Relaxed structures: MgCl2 on Bi2Te3

In the stack, the two sheets are strained by up to about 3% to share a cell.

The stack (Bi18Cl26Mg13Te27), relaxed in r2SCAN+rVV10:
84
Lattice="13.0822 0 0 -6.5411 11.3295 0 0 0 27.9618" pbc="T T F"
Te 0 0 6.997
Te 4.361 0 6.996
Te 8.722 0 6.996
Te -2.18 3.777 6.997
Te 2.18 3.776 6.996
Te 6.541 3.777 6.997
Te -4.361 7.553 6.997
Te 0 7.553 6.997
Te 4.36 7.553 6.996
Bi 0 2.518 8.725
Bi 4.359 2.517 8.724
Bi 8.722 2.516 8.724
Bi -2.179 6.294 8.726
Bi 2.18 6.296 8.726
Bi 6.541 6.296 8.724
Bi -4.36 10.07 8.725
Bi -0.001 10.07 8.726
Bi 4.36 10.072 8.725
Te 2.181 1.26 10.782
Te 6.542 1.259 10.781
Te 10.902 1.257 10.781
Te -0.003 5.036 10.779
Te 4.36 5.035 10.782
Te 8.721 5.035 10.783
Te -2.18 8.814 10.778
Te 2.18 8.811 10.777
Te 6.542 8.812 10.782
Bi 0 0.001 12.838
Bi 8.72 -0.001 12.836
Bi -2.178 3.777 12.836
Bi 2.18 3.777 12.836
Bi 6.54 3.775 12.831
Bi -4.359 7.554 12.833
Bi 0.001 7.554 12.837
Bi 4.358 7.556 12.833
Bi -2.181 11.328 12.837
Te -0.001 2.516 14.572
Te 4.352 2.52 14.562
Te 8.72 2.509 14.559
Te -2.173 6.291 14.564
Te 2.177 6.301 14.567
Te 6.545 6.299 14.551
Te -4.356 10.073 14.568
Te -0.002 10.068 14.571
Te 4.362 10.073 14.568
Cl 11.374 0.754 18.206
Cl 1.818 1.616 18.209
Cl 5.351 2.493 18.226
Cl 8.863 3.377 18.227
Cl -0.693 4.24 18.211
Cl 2.835 5.098 18.212
Cl 6.348 5.979 18.226
Cl -3.217 6.86 18.221
Cl 0.309 7.721 18.206
Cl 3.829 8.586 18.209
Cl 7.345 9.463 18.209
Cl -2.203 10.339 18.212
Cl 1.318 11.214 18.21
Mg 0.291 0.163 19.577
Mg 3.822 1.037 19.591
Mg 7.356 1.916 19.593
Mg 10.871 2.795 19.585
Mg 1.337 3.649 19.578
Mg 4.852 4.531 19.576
Mg 8.363 5.413 19.581
Mg -1.189 6.265 19.588
Mg 2.327 7.129 19.576
Mg 5.84 8.013 19.575
Mg -3.721 8.895 19.581
Mg -0.189 9.755 19.59
Mg 3.319 10.623 19.58
Cl 5.844 0.458 20.959
Cl 9.368 1.332 20.958
Cl -0.194 2.201 20.951
Cl 3.335 3.075 20.955
Cl 6.852 3.95 20.96
Cl -2.708 4.822 20.958
Cl 0.818 5.686 20.955
Cl 4.336 6.56 20.953
Cl 7.855 7.438 20.956
Cl -1.701 8.305 20.955
Cl 1.823 9.17 20.953
Cl 5.335 10.045 20.952
Cl -4.224 10.919 20.956
